Relaxed structures from a DFT study of Ta(NH3)Br2 adsorbed on N-terminated ε-TaN(10-11)

They can include metastable forms and reference structures, such as a clean host or a free molecule. Learned potentials proposed many of the starting structures, and made any amorphous part.

A slab (Br2H3N49Ta49), relaxed in rev-vdW-DF2 with the first 56 atoms held:
103
Lattice="10.7408 0 0 0 10.4199 0 0 0 25" pbc="T T F"
N 3.712 1.023 6
N 9.083 3.628 6
N 3.712 6.233 6
N 9.083 8.838 6
Ta 5.541 0 6.553
Ta 0.17 2.605 6.553
Ta 5.541 5.21 6.553
Ta 0.17 7.815 6.553
Ta 2.224 0 6.961
N 7.594 0.559 6.961
Ta 7.594 2.605 6.961
N 2.224 3.164 6.961
Ta 2.224 5.21 6.961
N 7.594 5.769 6.961
Ta 7.594 7.815 6.961
N 2.224 8.374 6.961
Ta 9.648 0 7.369
Ta 4.277 2.605 7.369
Ta 9.648 5.21 7.369
Ta 4.277 7.815 7.369
N 0.735 1.023 7.922
N 6.106 3.628 7.922
N 0.735 6.233 7.922
N 6.106 8.838 7.922
N 5.292 1.023 8.447
N 10.662 3.628 8.447
N 5.292 6.233 8.447
N 10.662 8.838 8.447
Ta 7.12 0 9
Ta 1.75 2.605 9
Ta 7.12 5.21 9
Ta 1.75 7.815 9
Ta 3.803 0 9.408
N 9.174 0.559 9.408
Ta 9.174 2.605 9.408
N 3.803 3.164 9.408
Ta 3.803 5.21 9.408
N 9.174 5.769 9.408
Ta 9.174 7.815 9.408
N 3.803 8.374 9.408
Ta 0.486 0 9.816
Ta 5.857 2.605 9.816
Ta 0.486 5.21 9.816
Ta 5.857 7.815 9.816
N 2.315 1.023 10.369
N 7.685 3.628 10.369
N 2.315 6.233 10.369
N 7.685 8.838 10.369
N 6.872 1.023 10.894
N 1.501 3.628 10.894
N 6.872 6.233 10.894
N 1.501 8.838 10.894
Ta 8.7 0 11.447
Ta 3.33 2.605 11.447
Ta 8.7 5.21 11.447
Ta 3.33 7.815 11.447
Ta 0.026 2.582 11.849
N 0.006 5.761 11.849
N 5.393 8.379 11.829
N 0.014 0.541 11.857
N 5.386 3.164 11.86
Ta 5.392 5.205 11.862
Ta 0.012 7.803 11.855
Ta 5.394 10.412 11.86
Ta 2.073 0.009 12.269
Ta 7.446 2.605 12.265
Ta 2.054 5.199 12.261
Ta 7.442 7.803 12.289
N 3.905 1.024 12.815
N 9.287 3.619 12.787
N 3.875 6.223 12.776
N 9.262 8.823 12.823
N 8.42 1 13.334
N 3.051 3.615 13.341
N 3.036 8.826 13.339
N 8.43 6.201 13.359
Ta 4.977 2.643 13.94
Ta 10.35 5.206 13.928
Ta 4.899 7.836 13.855
Ta 10.372 10.414 13.929
Ta 1.499 7.78 14.248
Ta 6.863 0.028 14.268
N 1.648 0.594 14.319
Ta 1.502 2.602 14.272
N 7.025 3.207 14.322
Ta 6.897 5.211 14.29
N 1.623 5.755 14.336
N 6.963 8.403 14.361
Ta 3.749 0.029 14.616
Ta 9.107 2.633 14.593
Ta 3.703 5.264 14.584
Ta 9.079 7.788 14.708
N 5.394 1.023 15.147
N 0.068 8.783 15.113
N 0.008 3.568 15.169
N 5.344 6.256 15.297
Ta 6.265 7.729 16.228
Br 8.566 8.602 17.219
H 6.084 5.22 17.597
N 6.579 6.089 17.83
H 7.576 5.869 17.918
Br 4.915 8.84 18.088
H 6.242 6.412 18.745

A slab (Br2H3N49Ta49), relaxed in rev-vdW-DF2 with the first 56 atoms held:
103
Lattice="10.7408 0 0 0 10.4199 0 0 0 25" pbc="T T F"
N 3.712 1.023 6
N 9.083 3.628 6
N 3.712 6.233 6
N 9.083 8.838 6
Ta 5.541 0 6.553
Ta 0.17 2.605 6.553
Ta 5.541 5.21 6.553
Ta 0.17 7.815 6.553
Ta 2.224 0 6.961
N 7.594 0.559 6.961
Ta 7.594 2.605 6.961
N 2.224 3.164 6.961
Ta 2.224 5.21 6.961
N 7.594 5.769 6.961
Ta 7.594 7.815 6.961
N 2.224 8.374 6.961
Ta 9.648 0 7.369
Ta 4.277 2.605 7.369
Ta 9.648 5.21 7.369
Ta 4.277 7.815 7.369
N 0.735 1.023 7.922
N 6.106 3.628 7.922
N 0.735 6.233 7.922
N 6.106 8.838 7.922
N 5.292 1.023 8.447
N 10.662 3.628 8.447
N 5.292 6.233 8.447
N 10.662 8.838 8.447
Ta 7.12 0 9
Ta 1.75 2.605 9
Ta 7.12 5.21 9
Ta 1.75 7.815 9
Ta 3.803 0 9.408
N 9.174 0.559 9.408
Ta 9.174 2.605 9.408
N 3.803 3.164 9.408
Ta 3.803 5.21 9.408
N 9.174 5.769 9.408
Ta 9.174 7.815 9.408
N 3.803 8.374 9.408
Ta 0.486 0 9.816
Ta 5.857 2.605 9.816
Ta 0.486 5.21 9.816
Ta 5.857 7.815 9.816
N 2.315 1.023 10.369
N 7.685 3.628 10.369
N 2.315 6.233 10.369
N 7.685 8.838 10.369
N 6.872 1.023 10.894
N 1.501 3.628 10.894
N 6.872 6.233 10.894
N 1.501 8.838 10.894
Ta 8.7 0 11.447
Ta 3.33 2.605 11.447
Ta 8.7 5.21 11.447
Ta 3.33 7.815 11.447
N 5.386 3.186 11.799
N 0.006 0.55 11.851
Ta 0.015 2.595 11.861
Ta 5.39 5.222 11.863
N 0.024 5.752 11.861
Ta 0.029 7.793 11.852
N 5.393 8.373 11.861
Ta 5.392 10.414 11.861
Ta 7.441 2.59 12.263
Ta 2.084 5.217 12.29
Ta 7.451 7.815 12.273
Ta 2.053 10.404 12.262
N 3.867 1.003 12.763
N 9.262 3.617 12.815
N 3.897 6.242 12.829
N 9.288 8.834 12.79
N 3.056 8.828 13.346
N 8.427 0.989 13.36
N 3.049 3.601 13.377
N 8.449 6.206 13.359
Ta 4.908 2.599 13.792
Ta 10.35 0.005 13.93
Ta 10.384 5.213 13.924
Ta 4.991 7.855 13.934
Ta 6.878 0.025 14.316
N 1.629 0.554 14.337
Ta 1.468 2.573 14.255
N 6.951 3.174 14.262
Ta 6.867 5.215 14.299
N 1.659 5.805 14.327
Ta 1.504 7.812 14.276
N 7.028 8.453 14.314
Ta 3.718 0.074 14.591
Ta 9.118 7.838 14.59
Ta 9.055 2.588 14.68
Ta 3.796 5.202 14.682
N 0.01 3.563 15.147
N 5.406 6.269 15.138
N 0.014 8.788 15.171
N 5.35 1.099 15.335
Ta 6.102 2.796 16.128
Br 8.074 4.412 16.885
Br 4.035 4.155 17.298
H 5.952 0.634 17.924
N 6.195 1.613 18.116
H 7.142 1.624 18.505
H 5.556 1.958 18.841

A slab (Br2H3N49Ta49), relaxed in rev-vdW-DF2 with the first 56 atoms held:
103
Lattice="10.7408 0 0 0 10.4199 0 0 0 25" pbc="T T F"
N 3.712 1.023 6
N 9.083 3.628 6
N 3.712 6.233 6
N 9.083 8.838 6
Ta 5.541 0 6.553
Ta 0.17 2.605 6.553
Ta 5.541 5.21 6.553
Ta 0.17 7.815 6.553
Ta 2.224 0 6.961
N 7.594 0.559 6.961
Ta 7.594 2.605 6.961
N 2.224 3.164 6.961
Ta 2.224 5.21 6.961
N 7.594 5.769 6.961
Ta 7.594 7.815 6.961
N 2.224 8.374 6.961
Ta 9.648 0 7.369
Ta 4.277 2.605 7.369
Ta 9.648 5.21 7.369
Ta 4.277 7.815 7.369
N 0.735 1.023 7.922
N 6.106 3.628 7.922
N 0.735 6.233 7.922
N 6.106 8.838 7.922
N 5.292 1.023 8.447
N 10.662 3.628 8.447
N 5.292 6.233 8.447
N 10.662 8.838 8.447
Ta 7.12 0 9
Ta 1.75 2.605 9
Ta 7.12 5.21 9
Ta 1.75 7.815 9
Ta 3.803 0 9.408
N 9.174 0.559 9.408
Ta 9.174 2.605 9.408
N 3.803 3.164 9.408
Ta 3.803 5.21 9.408
N 9.174 5.769 9.408
Ta 9.174 7.815 9.408
N 3.803 8.374 9.408
Ta 0.486 0 9.816
Ta 5.857 2.605 9.816
Ta 0.486 5.21 9.816
Ta 5.857 7.815 9.816
N 2.315 1.023 10.369
N 7.685 3.628 10.369
N 2.315 6.233 10.369
N 7.685 8.838 10.369
N 6.872 1.023 10.894
N 1.501 3.628 10.894
N 6.872 6.233 10.894
N 1.501 8.838 10.894
Ta 8.7 0 11.447
Ta 3.33 2.605 11.447
Ta 8.7 5.21 11.447
Ta 3.33 7.815 11.447
N 5.386 8.396 11.799
Ta 5.39 0.012 11.863
N 0.024 0.542 11.861
Ta 0.029 2.583 11.852
N 5.393 3.164 11.861
Ta 5.392 5.204 11.861
N 0.006 5.76 11.851
Ta 0.015 7.805 11.861
Ta 2.084 0.007 12.29
Ta 7.45 2.605 12.273
Ta 2.053 5.194 12.262
Ta 7.441 7.8 12.263
N 3.897 1.032 12.828
N 9.288 3.624 12.79
N 3.867 6.213 12.763
N 9.262 8.827 12.815
N 3.056 3.618 13.346
N 8.449 0.996 13.36
N 8.427 6.199 13.36
N 3.049 8.81 13.377
Ta 4.908 7.808 13.792
Ta 10.384 0.004 13.924
Ta 4.991 2.645 13.934
Ta 10.35 5.215 13.93
Ta 6.866 0.005 14.299
N 1.659 0.594 14.327
Ta 1.504 2.602 14.276
N 7.028 3.243 14.313
Ta 6.878 5.235 14.316
N 1.629 5.764 14.337
Ta 1.468 7.783 14.255
N 6.951 8.383 14.262
Ta 9.119 2.628 14.59
Ta 3.718 5.284 14.591
Ta 9.055 7.798 14.68
Ta 3.796 10.413 14.682
N 5.406 1.059 15.138
N 0.009 8.774 15.148
N 0.014 3.578 15.171
N 5.351 6.309 15.335
Ta 6.101 8.007 16.128
Br 8.072 9.624 16.883
Br 4.035 9.368 17.298
H 5.956 5.843 17.917
N 6.183 6.824 18.116
H 7.124 6.844 18.52
H 5.529 7.157 18.833

A slab (Br2H3N49Ta49), relaxed in rev-vdW-DF2 with the first 56 atoms held:
103
Lattice="10.7408 0 0 0 10.4199 0 0 0 25" pbc="T T F"
N 3.712 1.023 6
N 9.083 3.628 6
N 3.712 6.233 6
N 9.083 8.838 6
Ta 5.541 0 6.553
Ta 0.17 2.605 6.553
Ta 5.541 5.21 6.553
Ta 0.17 7.815 6.553
Ta 2.224 0 6.961
N 7.594 0.559 6.961
Ta 7.594 2.605 6.961
N 2.224 3.164 6.961
Ta 2.224 5.21 6.961
N 7.594 5.769 6.961
Ta 7.594 7.815 6.961
N 2.224 8.374 6.961
Ta 9.648 0 7.369
Ta 4.277 2.605 7.369
Ta 9.648 5.21 7.369
Ta 4.277 7.815 7.369
N 0.735 1.023 7.922
N 6.106 3.628 7.922
N 0.735 6.233 7.922
N 6.106 8.838 7.922
N 5.292 1.023 8.447
N 10.662 3.628 8.447
N 5.292 6.233 8.447
N 10.662 8.838 8.447
Ta 7.12 0 9
Ta 1.75 2.605 9
Ta 7.12 5.21 9
Ta 1.75 7.815 9
Ta 3.803 0 9.408
N 9.174 0.559 9.408
Ta 9.174 2.605 9.408
N 3.803 3.164 9.408
Ta 3.803 5.21 9.408
N 9.174 5.769 9.408
Ta 9.174 7.815 9.408
N 3.803 8.374 9.408
Ta 0.486 0 9.816
Ta 5.857 2.605 9.816
Ta 0.486 5.21 9.816
Ta 5.857 7.815 9.816
N 2.315 1.023 10.369
N 7.685 3.628 10.369
N 2.315 6.233 10.369
N 7.685 8.838 10.369
N 6.872 1.023 10.894
N 1.501 3.628 10.894
N 6.872 6.233 10.894
N 1.501 8.838 10.894
Ta 8.7 0 11.447
Ta 3.33 2.605 11.447
Ta 8.7 5.21 11.447
Ta 3.33 7.815 11.447
Ta 0.025 2.583 11.843
N 5.391 8.39 11.824
Ta 5.383 0.007 11.864
N 0.018 0.545 11.863
N 5.385 3.16 11.855
Ta 5.393 5.202 11.858
N 0.013 5.764 11.855
Ta 0.017 7.808 11.863
Ta 2.069 0.005 12.279
Ta 7.443 2.599 12.264
Ta 2.065 5.21 12.274
Ta 7.449 7.805 12.254
N 3.883 1.035 12.814
N 9.283 3.611 12.786
N 3.894 6.238 12.78
N 9.262 8.836 12.792
N 8.407 0.989 13.337
N 3.046 3.617 13.347
N 8.437 6.176 13.335
N 3.051 8.812 13.373
Ta 4.97 2.638 13.93
Ta 10.363 5.189 13.927
Ta 4.944 7.859 13.852
Ta 10.345 10.401 13.946
N 6.995 8.397 14.236
Ta 6.856 0.042 14.33
N 1.595 0.605 14.283
Ta 1.493 2.599 14.26
N 7.017 3.189 14.318
Ta 6.889 5.193 14.279
N 1.651 5.793 14.344
Ta 1.474 7.798 14.323
Ta 9.091 2.62 14.588
Ta 3.775 5.271 14.583
Ta 9.066 7.746 14.653
Ta 3.72 10.414 14.681
N 5.338 1.043 15.152
N 0.003 3.566 15.163
N 10.683 8.776 15.17
N 5.38 6.306 15.341
Ta 6.599 7.732 16.127
Br 2.768 9.139 16.751
Br 7.112 9.86 17.407
H 6.503 5.465 17.799
N 6.763 6.433 18.019
H 7.733 6.425 18.351
H 6.169 6.749 18.795

A slab (Br2H3N49Ta49), relaxed in rev-vdW-DF2 with the first 56 atoms held:
103
Lattice="10.7408 0 0 0 10.4199 0 0 0 25" pbc="T T F"
N 3.712 1.023 6
N 9.083 3.628 6
N 3.712 6.233 6
N 9.083 8.838 6
Ta 5.541 0 6.553
Ta 0.17 2.605 6.553
Ta 5.541 5.21 6.553
Ta 0.17 7.815 6.553
Ta 2.224 0 6.961
N 7.594 0.559 6.961
Ta 7.594 2.605 6.961
N 2.224 3.164 6.961
Ta 2.224 5.21 6.961
N 7.594 5.769 6.961
Ta 7.594 7.815 6.961
N 2.224 8.374 6.961
Ta 9.648 0 7.369
Ta 4.277 2.605 7.369
Ta 9.648 5.21 7.369
Ta 4.277 7.815 7.369
N 0.735 1.023 7.922
N 6.106 3.628 7.922
N 0.735 6.233 7.922
N 6.106 8.838 7.922
N 5.292 1.023 8.447
N 10.662 3.628 8.447
N 5.292 6.233 8.447
N 10.662 8.838 8.447
Ta 7.12 0 9
Ta 1.75 2.605 9
Ta 7.12 5.21 9
Ta 1.75 7.815 9
Ta 3.803 0 9.408
N 9.174 0.559 9.408
Ta 9.174 2.605 9.408
N 3.803 3.164 9.408
Ta 3.803 5.21 9.408
N 9.174 5.769 9.408
Ta 9.174 7.815 9.408
N 3.803 8.374 9.408
Ta 0.486 0 9.816
Ta 5.857 2.605 9.816
Ta 0.486 5.21 9.816
Ta 5.857 7.815 9.816
N 2.315 1.023 10.369
N 7.685 3.628 10.369
N 2.315 6.233 10.369
N 7.685 8.838 10.369
N 6.872 1.023 10.894
N 1.501 3.628 10.894
N 6.872 6.233 10.894
N 1.501 8.838 10.894
Ta 8.7 0 11.447
Ta 3.33 2.605 11.447
Ta 8.7 5.21 11.447
Ta 3.33 7.815 11.447
Ta 5.384 5.205 11.846
N 0.019 5.781 11.807
N 0.012 0.556 11.867
Ta 0.018 2.599 11.866
N 5.382 3.165 11.855
Ta 0.014 7.811 11.858
N 5.385 8.367 11.859
Ta 5.39 10.407 11.853
Ta 2.067 0.005 12.267
Ta 7.44 2.597 12.256
Ta 2.075 5.196 12.264
Ta 7.45 7.827 12.274
N 3.9 1.02 12.79
N 9.268 3.629 12.808
N 3.912 6.232 12.798
N 9.267 8.837 12.823
N 8.426 6.227 13.304
N 3.045 8.82 13.338
N 8.41 0.988 13.364
N 3.02 3.579 13.35
Ta 4.957 2.627 13.918
Ta 10.354 5.23 13.862
Ta 4.995 7.819 13.943
Ta 10.362 10.417 13.94
N 6.958 3.187 14.244
Ta 1.498 7.799 14.242
Ta 6.851 0 14.27
N 1.631 0.631 14.318
Ta 1.436 2.646 14.32
Ta 6.964 5.185 14.35
N 1.635 5.777 14.311
N 6.997 8.414 14.312
Ta 3.722 0.039 14.593
Ta 3.77 5.22 14.603
Ta 9.021 2.632 14.654
Ta 9.057 7.741 14.694
N 0.027 8.762 15.133
N 5.357 0.988 15.16
N 5.403 6.169 15.16
N 10.704 3.677 15.354
Ta 9.383 4.987 16.377
H 1.339 5.436 16.538
Br 8.193 2.858 17.243
N 0.606 5.704 17.221
H 0.649 6.723 17.364
Br 8.651 7.36 17.358
H 0.83 5.253 18.115
